Relaxed structures: Im-3m Na(111) on P63/mmc MoSe2(0001)

1 cell of Na(111) on 3 of MoSe2(0001), with [1-10] along [1-100]; the film is strained by −3.1% and −3.1% in the plane and +2.3% along its normal. The learned potential PET-MAD placed the film on the substrate, for up to three pairs of terminations. DFT then relaxed up to 6 Å on each side of the interface, with the rest of the substrate held and the rest of the film rigid, and the same atoms of each slab alone.

The strained slab of Im-3m Na(111) alone (Na10), relaxed in r2SCAN+rVV10:
10
Lattice="0 5.733 0 -4.9649 -2.8665 0 0 0 24" pbc="T T F"
Na -3.237 3.809 6.556
Na -1.583 0.941 7.915
Na -4.896 0.939 8.87
Na -3.241 3.808 10.166
Na -1.585 0.941 11.484
Na -4.894 0.943 12.566
Na -3.238 3.81 13.851
Na -1.584 0.943 15.135
Na -4.885 0.95 16.123
Na -3.224 3.812 17.444
